Relaxed surfaces of ClAg5 (P-3m1)

Miller indices refer to the conventional cell with roughly a = 3.1 Å, c = 13.3 Å. A slab's termination, or an adsorbate's site, needn't be the most stable one. Unless it was free, the lattice is the bulk crystal's, which may come from another functional.

A (0001) slab (10 Ag and 2 Cl atoms), relaxed in r2SCAN with the first 6 atoms held:
12
Lattice="3.0959 0 0 0 5.3623 0 0 0 27.5002" pbc="T T F"
Ag 1.548 0.894 11.505
Ag 0 3.575 11.505
Ag 0 0 13.75
Ag 1.548 2.681 13.75
Ag 0 1.787 15.995
Ag 1.548 4.469 15.995
Cl 0 0.139 7.522
Ag 0 1.887 9.301
Ag 1.548 4.324 9.27
Ag 1.548 0.795 18.199
Ag 0 3.719 18.23
Cl 1.548 2.542 19.978

A (0001) slab with H added as an adsorbate (20 Ag, 4 Cl and 1 H atoms), relaxed in r2SCAN with the first 18 atoms held:
25
Lattice="3.0959 5.3623 0 -3.0959 5.3623 0 0 0 27.5002" pbc="T T F"
Cl 0 0.139 6.272
Cl 0 5.501 6.272
Ag -1.548 4.324 8.02
Ag 1.548 4.324 8.02
Ag 0 1.887 8.051
Ag 0 7.249 8.051
Ag 0 3.575 10.255
Ag -1.548 6.256 10.255
Ag 1.548 6.256 10.255
Ag 0 8.937 10.255
Ag 0 0 12.5
Ag -1.548 2.681 12.5
Ag 1.548 2.681 12.5
Ag 0 5.362 12.5
Ag 0 1.787 14.745
Ag -1.548 4.469 14.745
Ag 1.548 4.469 14.745
Ag 0 7.15 14.745
Ag 0 3.667 16.928
Ag -1.543 6.179 16.956
Ag 1.543 6.179 16.956
Ag 0 9.009 16.96
Cl -1.56 7.66 19.176
Cl 1.56 7.66 19.176
H 0 2.291 19.255

A (0001) slab with H added as an adsorbate (20 Ag, 4 Cl and 1 H atoms), relaxed in r2SCAN with the first 18 atoms held:
25
Lattice="3.0959 5.3623 0 -3.0959 5.3623 0 0 0 27.5002" pbc="T T F"
Cl 0 0.139 6.272
Cl 0 5.501 6.272
Ag -1.548 4.324 8.02
Ag 1.548 4.324 8.02
Ag 0 1.887 8.051
Ag 0 7.249 8.051
Ag 0 3.575 10.255
Ag -1.548 6.256 10.255
Ag 1.548 6.256 10.255
Ag 0 8.937 10.255
Ag 0 0 12.5
Ag -1.548 2.681 12.5
Ag 1.548 2.681 12.5
Ag 0 5.362 12.5
Ag 0 1.787 14.745
Ag -1.548 4.469 14.745
Ag 1.548 4.469 14.745
Ag 0 7.15 14.745
Ag 0 3.653 16.978
Ag -1.473 6.185 16.976
Ag 1.473 6.185 16.976
Ag 0 8.98 16.98
H 0 0.023 17.411
Cl -1.559 7.935 18.791
Cl 1.559 7.935 18.791

A (0001) slab with CO added as an adsorbate (20 Ag, 1 C, 4 Cl and 1 O atoms), relaxed in r2SCAN with the first 18 atoms held:
26
Lattice="3.0959 5.3623 0 -3.0959 5.3623 0 0 0 27.5002" pbc="T T F"
Cl 0 0.139 6.272
Cl 0 5.501 6.272
Ag -1.548 4.324 8.02
Ag 1.548 4.324 8.02
Ag 0 1.887 8.051
Ag 0 7.249 8.051
Ag 0 3.575 10.255
Ag -1.548 6.256 10.255
Ag 1.548 6.256 10.255
Ag 0 8.937 10.255
Ag 0 0 12.5
Ag -1.548 2.681 12.5
Ag 1.548 2.681 12.5
Ag 0 5.362 12.5
Ag 0 1.787 14.745
Ag -1.548 4.469 14.745
Ag 1.548 4.469 14.745
Ag 0 7.15 14.745
Ag 0 3.703 16.973
Ag -1.538 6.154 16.955
Ag 1.538 6.154 16.955
Ag 0 9.094 16.983
Cl -1.549 7.913 18.737
Cl 1.549 7.913 18.737
C 0 10.586 19.752
O 0 10.592 20.878

A (0001) slab (20 Ag and 4 Cl atoms), relaxed in r2SCAN with the first 18 atoms held:
24
Lattice="3.0959 5.3623 0 -3.0959 5.3623 0 0 0 27.5002" pbc="T T F"
Cl 0 0.139 6.272
Cl 0 5.501 6.272
Ag -1.548 4.324 8.02
Ag 1.548 4.324 8.02
Ag 0 1.887 8.051
Ag 0 7.249 8.051
Ag 0 3.575 10.255
Ag -1.548 6.256 10.255
Ag 1.548 6.256 10.255
Ag 0 8.937 10.255
Ag 0 0 12.5
Ag -1.548 2.681 12.5
Ag 1.548 2.681 12.5
Ag 0 5.362 12.5
Ag 0 1.787 14.745
Ag -1.548 4.469 14.745
Ag 1.548 4.469 14.745
Ag 0 7.15 14.745
Ag 0 3.715 16.981
Ag -1.547 6.152 16.951
Ag 1.547 6.152 16.951
Ag 0 9.079 16.982
Cl -1.548 7.904 18.726
Cl 1.548 7.904 18.726
